Relaxed structures: I4mm Pb2ZrTiO6(110) [perovskite (100)] on Ibam SiSe2(110)

2 cells of Pb2ZrTiO6(110) on 2 of SiSe2(110), with [1-11] along [001]; the film is strained by +2.1% and −2.2% in the plane and +0.4% along its normal. The learned potential PET-MAD placed the film on the substrate, for up to three pairs of terminations. DFT then relaxed up to 6 Å on each side of the interface, with the rest of the substrate held and the rest of the film rigid, and the same atoms of each slab alone.

The interface (60 O, 20 Pb, 32 Se, 16 Si, 10 Ti and 10 Zr atoms), relaxed in r2SCAN+rVV10:
148
Lattice="5.8508 0 0 0 11.3601 0 0 0 53.76" pbc="T T F"
Se 5.833 3.573 7.274
Se 2.908 9.253 7.274
Se 2.906 5.561 8.614
Se 5.831 11.241 8.614
Si 1.444 3.853 8.998
Si 4.37 3.853 8.997
Si 1.444 9.533 8.997
Si 4.37 9.533 8.998
Se 2.905 2.138 9.35
Se 5.83 7.819 9.35
Se 5.833 4.134 10.726
Se 2.908 9.814 10.726
Se 0 0.337 12.395
Se 2.925 6.017 12.395
Se 2.925 2.368 13.66
Se 0 8.048 13.66
Si 1.463 0.674 14.116
Si 4.388 0.674 14.116
Si 1.463 6.354 14.116
Si 4.388 6.354 14.116
Se 0 4.661 14.572
Se 2.925 10.341 14.572
Se 0 1.011 15.837
Se 2.925 6.691 15.837
Se 2.925 2.84 17.494
Se 0 8.52 17.494
Se 0 4.871 18.759
Se 2.925 10.551 18.759
Si 1.463 3.177 19.215
Si 4.388 3.177 19.215
Si 1.463 8.857 19.215
Si 4.388 8.857 19.215
Se 0 1.484 19.671
Se 2.925 7.164 19.671
Se 2.925 3.514 20.936
Se 0 9.194 20.936
Se 3.027 11.003 22.48
Se 0.063 5.359 22.57
Se 0.107 1.731 23.753
Se 2.993 7.456 23.784
Si 1.561 0.033 24.195
Si 4.506 0.026 24.186
Si 1.526 5.782 24.281
Si 4.456 5.78 24.285
Se 0.11 9.717 24.739
Se 2.99 4.118 24.894
Se 3.041 0.528 25.863
Se 0.068 6.032 26
O 1.381 0.315 28.282
O 4.562 3.077 28.318
O 1.503 8.695 28.299
O 4.449 8.756 28.342
O 1.445 3.062 28.384
Zr 2.97 4.39 28.424
O 4.489 0.298 28.502
O 1.515 5.948 28.5
O 4.47 5.995 28.493
Ti 5.835 7.579 28.521
Zr 2.856 10.334 28.457
Ti 0.01 1.636 28.577
Pb 0.049 4.644 29.912
Pb 2.882 7.335 29.931
O 0.074 7.462 30.32
O 0.113 1.649 30.372
O 2.992 4.41 30.416
O 2.988 10.182 30.413
Pb 5.557 10.351 30.504
Pb 2.86 1.861 30.656
O 4.444 0.17 32.34
O 1.579 0.231 32.395
O 4.27 3.036 32.417
O 1.612 3.055 32.425
Ti 2.947 4.702 32.411
O 1.562 5.898 32.416
Zr 5.839 7.436 32.414
O 4.378 8.81 32.415
Ti 2.854 10.236 32.423
Zr 5.834 1.815 32.465
O 4.414 5.861 32.464
O 1.576 8.801 32.486
Pb 2.879 2.021 34.319
Pb 2.879 7.701 34.319
O 2.983 4.403 34.366
O 2.983 10.083 34.366
O 0.063 1.567 34.488
Pb 5.804 4.864 34.518
O 0.063 7.247 34.488
Pb 5.804 10.544 34.518
O 1.362 0.191 36.446
O 4.542 0.19 36.444
Ti 0.024 1.844 36.443
O 4.438 2.998 36.447
Zr 2.926 4.636 36.442
O 1.362 5.871 36.446
O 4.542 5.87 36.444
Ti 0.024 7.524 36.443
O 4.438 8.678 36.447
Zr 2.926 10.316 36.442
O 1.498 2.994 36.452
O 1.498 8.674 36.452
O 0.058 1.563 38.399
Pb 5.804 4.861 38.352
O 0.058 7.243 38.399
Pb 5.804 10.541 38.352
O 2.989 4.407 38.521
O 2.989 10.087 38.521
Pb 2.879 2.024 38.551
Pb 2.879 7.704 38.551
O 1.513 0.158 40.48
O 4.424 0.154 40.485
Zr 0.001 1.796 40.475
O 1.616 3.03 40.477
O 4.288 3.031 40.479
Ti 2.949 4.684 40.477
O 1.513 5.838 40.48
O 4.424 5.834 40.485
Zr 0.001 7.476 40.475
O 1.616 8.711 40.477
O 4.288 8.711 40.479
Ti 2.949 10.364 40.477
Pb 2.865 1.977 42.377
O 2.913 4.417 42.436
Pb 2.865 7.657 42.377
O 2.913 10.097 42.436
Pb 0.164 4.813 42.488
Pb 0.164 10.493 42.488
O 0.111 1.548 42.555
O 0.111 7.228 42.555
O 1.805 2.732 44.427
O 1.805 8.412 44.427
Zr 3.042 4.639 44.529
O 1.204 5.618 44.455
Zr 3.042 10.319 44.529
O 1.204 11.298 44.455
O 4.346 0.498 44.64
Ti 0.021 1.817 44.557
O 4.736 3.283 44.598
O 4.346 6.178 44.64
Ti 0.021 7.497 44.557
O 4.736 8.963 44.598
O 0.401 1.597 46.391
Pb 0.253 4.92 46.429
O 0.401 7.278 46.391
Pb 0.253 10.6 46.429
Pb 2.689 2.05 46.466
O 2.566 4.341 46.507
Pb 2.689 7.73 46.466
O 2.566 10.021 46.507

The strained slab of I4mm Pb2ZrTiO6(110) [perovskite (100)] alone (60 O, 20 Pb, 10 Ti and 10 Zr atoms), relaxed in r2SCAN+rVV10:
100
Lattice="5.8508 0 0 0 11.3601 0 0 0 32" pbc="T T F"
O 1.44 0.37 6.842
O 4.487 0.335 6.988
O 4.656 3.122 6.991
O 1.542 8.72 6.973
O 4.48 8.782 7.048
Zr 3.05 4.466 7.113
O 1.581 5.969 7.104
O 4.591 6.029 7.054
Zr 2.868 10.374 7.111
Ti 5.844 1.579 7.201
O 1.562 3.086 7.183
Ti 5.838 7.564 7.186
Pb 0.133 4.614 8.509
Pb 2.861 7.412 8.573
O 0.09 1.556 9.011
O 0.129 7.455 8.977
O 3.095 4.489 9.083
O 3.004 10.275 9.059
Pb 2.801 1.917 9.204
Pb 5.571 10.288 9.273
O 1.62 3.061 11.018
O 4.426 8.83 11.016
O 1.564 0.22 11.075
O 4.455 0.165 11.058
Zr 5.828 1.83 11.104
O 4.288 3.061 11.088
Ti 2.984 4.713 11.072
O 1.587 5.903 11.093
Zr 0.019 7.418 11.069
O 1.612 8.801 11.114
Ti 2.862 10.275 11.09
O 4.431 5.886 11.173
Pb 2.894 2.028 12.971
O 2.998 4.41 13.018
Pb 2.894 7.708 12.971
O 2.998 10.09 13.018
O 0.079 1.573 13.14
O 0.079 7.254 13.14
Pb 5.819 4.871 13.17
Pb 5.819 10.551 13.17
O 1.378 0.198 15.098
O 4.557 0.197 15.095
Ti 0.039 1.851 15.095
O 1.514 3.001 15.103
O 4.454 3.005 15.098
Zr 2.942 4.642 15.094
O 1.378 5.878 15.098
O 4.557 5.877 15.095
Ti 0.039 7.531 15.095
O 1.514 8.681 15.103
O 4.454 8.685 15.098
Zr 2.942 10.322 15.094
Pb 5.82 4.868 17.004
Pb 5.82 10.548 17.004
O 0.073 1.57 17.051
O 0.073 7.25 17.051
Pb 2.894 2.031 17.203
O 3.004 4.414 17.173
Pb 2.894 7.711 17.203
O 3.004 10.094 17.173
O 1.528 0.165 19.131
O 4.439 0.161 19.136
Zr 0.016 1.802 19.127
O 1.632 3.037 19.128
O 4.303 3.038 19.131
Ti 2.965 4.691 19.128
O 1.528 5.845 19.131
O 4.439 5.841 19.136
Zr 0.016 7.483 19.127
O 1.632 8.717 19.128
O 4.303 8.718 19.131
Ti 2.965 10.371 19.128
Pb 2.881 1.983 21.029
Pb 2.881 7.663 21.029
O 2.928 4.424 21.087
Pb 0.179 4.82 21.14
O 2.928 10.104 21.087
Pb 0.179 10.5 21.14
O 0.126 1.555 21.206
O 0.126 7.235 21.206
O 1.82 2.739 23.078
O 1.22 5.625 23.107
O 1.82 8.419 23.078
O 1.22 11.305 23.107
Ti 0.037 1.824 23.209
O 4.751 3.29 23.25
Zr 3.058 4.646 23.181
Ti 0.037 7.504 23.209
O 4.751 8.97 23.25
Zr 3.058 10.326 23.181
O 4.361 0.504 23.291
O 4.361 6.184 23.291
O 0.416 1.604 25.043
O 0.416 7.284 25.043
Pb 2.704 2.057 25.118
Pb 0.268 4.926 25.08
Pb 2.704 7.737 25.118
Pb 0.268 10.606 25.08
O 2.581 4.348 25.158
O 2.581 10.028 25.158

The interface (60 O, 20 Pb, 32 Se, 16 Si, 10 Ti and 10 Zr atoms), relaxed in r2SCAN+rVV10:
148
Lattice="5.8508 0 0 0 11.3601 0 0 0 53.76" pbc="T T F"
Se 5.833 3.573 7.092
Se 2.908 9.253 7.092
Se 2.906 5.561 8.432
Se 5.831 11.241 8.432
Si 1.444 3.853 8.816
Si 4.37 3.853 8.815
Si 1.444 9.533 8.815
Si 4.37 9.533 8.816
Se 2.905 2.138 9.168
Se 5.83 7.819 9.168
Se 5.833 4.134 10.543
Se 2.908 9.814 10.543
Se 0 0.337 12.212
Se 2.925 6.017 12.212
Se 2.925 2.368 13.478
Se 0 8.048 13.478
Si 1.463 0.674 13.934
Si 4.388 0.674 13.934
Si 1.463 6.354 13.934
Si 4.388 6.354 13.934
Se 0 4.661 14.39
Se 2.925 10.341 14.39
Se 0 1.011 15.655
Se 2.925 6.691 15.655
Se 2.925 2.84 17.311
Se 0 8.52 17.311
Se 0 4.871 18.576
Se 2.925 10.551 18.576
Si 1.463 3.177 19.032
Si 4.388 3.177 19.032
Si 1.463 8.857 19.032
Si 4.388 8.857 19.032
Se 0 1.484 19.488
Se 2.925 7.164 19.488
Se 2.925 3.514 20.754
Se 0 9.194 20.754
Se 5.799 5.343 22.304
Se 3.067 11.103 22.416
Se 2.879 7.439 23.56
Se 0.137 1.796 23.726
Si 4.326 5.732 24.008
Si 1.407 5.757 24.015
Si 1.615 0.106 24.144
Si 4.534 0.083 24.137
Se 2.859 4.072 24.558
Se 0.157 9.767 24.622
Se 5.782 6.183 25.695
Se 3.084 0.441 25.852
O 1.056 1.801 28.535
O 1.056 7.486 28.548
Pb 4.602 2.427 28.616
Pb 1.217 5.193 28.619
Pb 4.584 8.088 28.618
Pb 1.157 10.861 28.61
O 4.761 4.765 28.665
O 4.724 10.442 28.652
O 2.855 3.656 30.409
O 3.226 6.449 30.447
O 2.846 9.338 30.413
O 3.218 0.767 30.457
Zr 1.538 2.126 30.508
Ti 4.381 4.989 30.498
Zr 1.532 7.809 30.517
Ti 4.365 10.667 30.495
O 0.263 0.243 30.64
O 5.571 3.132 30.593
O 0.278 5.922 30.647
O 5.559 8.81 30.583
Pb 4.498 2.291 32.54
O 4.446 4.71 32.487
Pb 4.492 7.973 32.544
O 4.439 10.388 32.487
O 1.418 1.903 32.603
O 1.419 7.585 32.608
Pb 1.371 5.139 32.668
Pb 1.371 10.824 32.664
O 0.114 0.512 34.563
O 2.786 0.513 34.565
Ti 1.447 2.166 34.563
O 0.011 3.32 34.566
O 2.922 3.316 34.571
Zr 4.35 4.957 34.561
O 0.114 6.192 34.563
O 2.786 6.193 34.565
Ti 1.447 7.846 34.563
O 0.011 9 34.566
O 2.922 8.996 34.571
Zr 4.35 10.637 34.561
O 1.481 1.885 36.519
Pb 1.377 5.183 36.472
O 1.481 7.565 36.519
Pb 1.377 10.863 36.472
O 4.412 4.728 36.64
O 4.412 10.408 36.64
Pb 4.302 2.346 36.671
Pb 4.302 8.026 36.671
O 2.936 0.48 38.599
O 5.847 0.476 38.604
Zr 1.424 2.117 38.595
O 3.04 3.352 38.596
O 5.711 3.353 38.599
Ti 4.373 5.006 38.596
O 2.936 6.16 38.599
O 5.847 6.156 38.604
Zr 1.424 7.797 38.595
O 3.04 9.032 38.596
O 5.711 9.033 38.599
Ti 4.373 10.686 38.596
Pb 4.303 2.342 40.505
Pb 4.303 8.023 40.505
O 4.407 4.725 40.552
O 4.407 10.405 40.552
O 1.487 1.888 40.674
Pb 1.377 5.186 40.704
O 1.487 7.568 40.674
Pb 1.377 10.866 40.704
O 0.104 0.539 42.625
O 2.776 0.506 42.649
Ti 1.45 2.178 42.601
O 2.91 3.332 42.581
O 0.076 3.39 42.608
Zr 4.355 4.941 42.604
O 0.104 6.22 42.625
O 2.776 6.186 42.649
Ti 1.45 7.858 42.601
O 2.91 9.011 42.581
O 0.076 9.07 42.608
Zr 4.355 10.621 42.604
Pb 1.417 5.141 44.517
Pb 1.417 10.821 44.517
O 1.462 1.956 44.619
O 1.462 7.636 44.619
O 4.395 4.835 44.688
O 4.395 10.515 44.688
Pb 4.372 2.154 45.094
Pb 4.372 7.834 45.094
Ti 4.376 4.959 46.48
Ti 4.376 10.639 46.48
O 2.999 0.578 46.636
O 5.788 0.57 46.624
Zr 1.451 2.124 46.571
O 5.788 6.25 46.624
O 2.999 6.258 46.636
Zr 1.451 7.804 46.571
O 3.01 3.46 46.651
O 5.762 3.457 46.662
O 3.01 9.14 46.651
O 5.762 9.137 46.662

The strained slab of I4mm Pb2ZrTiO6(110) [perovskite (100)] alone (60 O, 20 Pb, 10 Ti and 10 Zr atoms), relaxed in r2SCAN+rVV10:
100
Lattice="5.8508 0 0 0 11.3601 0 0 0 32" pbc="T T F"
O 1.045 1.821 6.946
O 1.045 7.502 6.945
Pb 4.583 2.403 7.028
Pb 1.179 5.219 6.988
Pb 4.583 8.083 7.028
Pb 1.179 10.899 6.988
O 4.747 4.758 7.057
O 4.747 10.439 7.057
O 3.228 0.777 8.846
O 2.839 3.669 8.804
O 3.228 6.457 8.846
O 2.84 9.349 8.804
Zr 1.53 2.134 8.915
Ti 4.371 4.985 8.891
Zr 1.53 7.814 8.915
Ti 4.371 10.665 8.891
O 0.283 0.234 9.029
O 5.55 3.122 8.995
O 0.283 5.914 9.029
O 5.55 8.802 8.995
O 4.443 4.717 10.886
O 4.443 10.397 10.886
O 1.407 1.907 11.006
Pb 4.491 2.294 10.952
O 1.407 7.587 11.006
Pb 4.491 7.974 10.952
Pb 1.362 5.145 11.066
Pb 1.362 10.825 11.066
O 0.106 0.517 12.966
O 2.778 0.518 12.968
Ti 1.439 2.171 12.965
O 0.003 3.325 12.969
O 2.914 3.321 12.973
Zr 4.342 4.963 12.964
O 0.106 6.197 12.966
O 2.778 6.198 12.968
Ti 1.439 7.851 12.965
O 0.003 9.005 12.969
O 2.914 9.001 12.973
Zr 4.342 10.643 12.964
O 1.473 1.89 14.921
Pb 1.369 5.188 14.874
O 1.473 7.57 14.921
Pb 1.369 10.868 14.874
O 4.404 4.734 15.043
O 4.404 10.414 15.043
Pb 4.294 2.351 15.073
Pb 4.294 8.031 15.073
O 2.928 0.485 17.002
O 5.839 0.481 17.007
Zr 1.416 2.122 16.997
O 3.032 3.357 16.999
O 5.703 3.358 17.001
Ti 4.364 5.011 16.999
O 2.928 6.165 17.002
O 5.839 6.161 17.007
Zr 1.416 7.803 16.997
O 3.032 9.037 16.999
O 5.703 9.038 17.001
Ti 4.364 10.691 16.999
Pb 4.294 2.348 18.908
Pb 4.294 8.028 18.908
O 4.398 4.73 18.954
O 4.398 10.41 18.954
O 1.478 1.894 19.076
Pb 1.369 5.191 19.107
O 1.478 7.574 19.076
Pb 1.369 10.871 19.107
O 0.096 0.545 21.028
Ti 1.442 2.183 21.003
O 2.902 3.337 20.984
O 0.068 3.395 21.011
Zr 4.347 4.946 21.007
O 0.096 6.225 21.028
Ti 1.442 7.863 21.003
O 2.902 9.017 20.984
O 0.068 9.075 21.011
Zr 4.347 10.626 21.007
O 2.768 0.511 21.052
O 2.768 6.191 21.052
Pb 1.409 5.146 22.919
Pb 1.409 10.826 22.919
O 1.454 1.961 23.022
O 1.454 7.641 23.022
O 4.387 4.84 23.091
O 4.387 10.52 23.091
Pb 4.364 2.159 23.497
Pb 4.364 7.839 23.497
Ti 4.368 4.964 24.883
Ti 4.368 10.644 24.883
O 2.991 0.583 25.039
O 5.78 0.575 25.027
Zr 1.442 2.129 24.973
O 2.991 6.264 25.039
O 5.78 6.255 25.027
Zr 1.442 7.809 24.973
O 3.002 3.465 25.054
O 5.754 3.462 25.065
O 3.002 9.145 25.054
O 5.754 9.142 25.065
